Relaxed surfaces of Ga2Mo3W3Te6 (P-6)

Miller indices refer to the conventional cell with roughly a = 9.2 Å, c = 4.6 Å. A slab's termination, or an adsorbate's site, needn't be the most stable one. Unless it was free, the lattice is the bulk crystal's, which may come from another functional.

A (21-31) slab (10 Ga, 15 Mo, 30 Te and 15 W atoms), relaxed in r2SCAN+rVV10 with the first 42 atoms held:
70
Lattice="10.3227 0 0 0.1079 13.0055 0 0 0 31.1576" pbc="T T F"
Te 6.349 2.552 12.071
Mo 5.841 5.383 12.181
W 3.939 7.362 12.261
Te 1.3 12.053 12.42
Mo 3.346 10.032 12.508
Te 8.159 9.586 12.799
Ga 8.409 12.937 12.851
Ga 1.119 4.804 13.272
Te 1.385 8.16 13.33
W 6.167 7.713 13.597
Te 8.221 5.695 13.687
Mo 5.609 10.39 13.863
W 3.68 12.342 13.957
Te 3.062 2.17 14.061
Te 4.328 5.778 14.596
Mo 3.82 8.608 14.706
W 1.918 10.588 14.786
Te 9.493 2.273 14.945
Mo 1.217 0.252 15.033
Te 6.138 12.812 15.324
Ga 6.28 3.157 15.376
Ga 9.42 8.029 15.797
Te 9.686 11.386 15.855
W 4.146 10.939 16.122
Te 6.199 8.92 16.212
Mo 3.48 0.61 16.388
W 1.551 2.562 16.482
Te 1.041 5.395 16.586
Te 2.306 9.004 17.121
Mo 1.799 11.834 17.231
W 10.111 0.808 17.311
Te 7.472 5.499 17.47
Mo 9.518 3.478 17.558
Te 4.008 3.032 17.849
Ga 4.259 6.382 17.901
Ga 7.399 11.255 18.322
Te 7.557 1.606 18.38
W 2.016 1.159 18.647
Te 4.178 12.146 18.737
Mo 1.459 3.835 18.913
W 9.852 5.787 19.007
Te 9.342 8.621 19.111
Te 5.441 5.455 7.395
W 7.631 5.837 9.001
Te 7.211 8.712 9.051
W 5.975 4.214 9.77
Mo 5.343 6.788 9.941
Te 3.314 8.826 9.922
Te 10.153 6.089 10.12
Ga 10.26 8.988 10.525
Te 3.384 4.968 10.836
W 8.068 4.509 11.029
Ga 3.676 1.68 11.102
Mo 7.671 7.146 11.336
W 5.712 9.099 11.416
Te 5.213 11.926 11.541
Te 0.256 12.258 19.641
Mo 9.974 2.077 19.771
W 8.05 4.048 19.831
Ga 1.697 9.535 20.048
Mo 7.621 6.688 20.17
Te 1.983 6.223 20.347
Ga 5.381 2.173 20.603
Te 5.55 5.056 21.01
Te 2.051 2.357 21.243
W 10.346 4.389 21.213
Mo 9.691 6.975 21.421
Te 8.475 2.478 22.123
Mo 8.052 5.357 22.173
Te 10.282 5.663 23.747

A (12-31) slab (10 Ga, 15 Mo, 30 Te and 15 W atoms), relaxed in r2SCAN+rVV10 with the first 34 atoms held:
70
Lattice="10.3227 0 0 -0.1079 13.0055 0 0 0 29.0411" pbc="T T F"
Ga 3.032 1.544 11.793
Mo 6.976 8.612 12.001
Mo 4.713 10.014 12.023
W 8.405 10.957 11.994
W 6.177 12.338 12.014
Ga 10.215 6.417 12.213
Te 10.146 3.064 12.42
Te 0.636 12.186 12.512
Mo 8.632 0.624 12.616
Te 6.253 2.161 12.557
W 6.642 10.573 13.895
Te 9.023 9.012 13.984
Te 4.185 12.013 14.024
Te 5.131 8.129 14.096
Ga 5.053 4.769 14.318
Mo 6.843 0.234 14.548
W 0.212 1.177 14.519
W 8.306 2.558 14.539
Mo 8.998 11.838 14.526
Ga 1.913 9.642 14.738
Te 1.844 6.289 14.945
Te 2.766 2.406 15.037
Mo 0.331 3.85 15.141
Te 8.274 5.387 15.083
W 8.772 0.793 16.42
Te 6.314 2.233 16.549
Te 0.722 12.237 16.509
Te 7.153 11.354 16.621
Ga 7.075 7.995 16.843
W 2.233 4.403 17.044
Mo 0.804 2.058 17.051
Mo 8.864 3.459 17.073
W 0.005 5.783 17.064
Ga 3.935 12.868 17.263
Te 5.995 9.566 7.437
Te 6.869 5.65 7.533
Te 2.127 8.489 7.473
Mo 4.531 7.096 7.723
Ga 1.264 10.643 9.292
Mo 4.926 5.459 9.48
Mo 2.856 6.729 9.461
W 6.439 7.685 9.464
W 4.144 9.092 9.491
Te 8.015 12.836 9.908
Te 8.946 8.938 10.001
Te 4.142 11.939 10.012
Mo 6.501 10.377 10.073
Ga 7.887 3.094 10.187
W 4.634 7.311 11.406
Te 3.124 4.833 11.504
Te 7.035 5.825 11.501
Te 2.2 8.752 11.547
Te 4.761 5.666 17.511
Mo 2.34 7.122 17.643
Te 10.236 8.607 17.569
Te 3.828 9.616 17.563
W 0.472 4.019 18.962
Te 9.283 1.59 19.117
Te 2.846 2.473 19.057
Te 8.33 5.431 19.106
Mo 2.855 5.32 19.597
Mo 0.517 6.714 19.605
W 4.124 7.69 19.553
W 2.007 8.951 19.552
Ga 8.19 8.364 19.696
Ga 5.646 3.73 19.758
W 2.451 7.288 21.319
Te 0.987 4.824 21.618
Te 4.884 5.988 21.588
Te 0.112 8.821 21.56

A (0001) slab (6 Ga, 9 Mo, 18 Te and 9 W atoms), relaxed in r2SCAN+rVV10 with the first 14 atoms held:
42
Lattice="9.257 0 0 -4.6285 8.0168 0 0 0 26.1598" pbc="T T F"
W 1.483 0.3 11.938
W 8.256 1.135 11.938
Ga 4.628 2.672 11.938
Te 1.05 3.115 11.938
Te -2.456 5.55 11.938
W 4.146 6.582 11.938
Te 1.406 7.369 11.938
Te 3.204 0.649 14.222
Mo 0.489 1.457 14.222
Te 7.093 2.45 14.222
Te 3.588 4.917 14.222
Ga 0 5.345 14.222
Mo -3.611 6.865 14.222
Mo 3.122 7.712 14.222
Te 1.003 3.03 7.2
Te -2.506 5.634 7.2
Te 1.503 7.37 7.2
W 1.387 0.269 7.429
W 8.33 1.067 7.429
W 4.168 6.681 7.429
Ga 4.628 2.672 7.71
Ga 0 5.345 9.128
Mo 0.491 1.492 9.648
Mo -3.582 6.846 9.648
Mo 3.091 7.696 9.648
Te 3.194 0.674 9.686
Te 7.076 2.429 9.686
Te 3.615 4.913 9.686
W 1.514 0.313 16.507
W 8.229 1.155 16.507
Te 1.016 3.104 16.484
Te -2.448 5.585 16.484
W 4.142 6.549 16.507
Te 1.432 7.345 16.484
Ga 4.628 2.672 17.012
Ga 0 5.345 18.458
Mo 0.462 1.322 18.753
Mo -3.715 6.956 18.753
Mo 3.253 7.756 18.753
Te 3.139 0.635 18.894
Te 7.137 2.401 18.894
Te 3.609 4.981 18.894
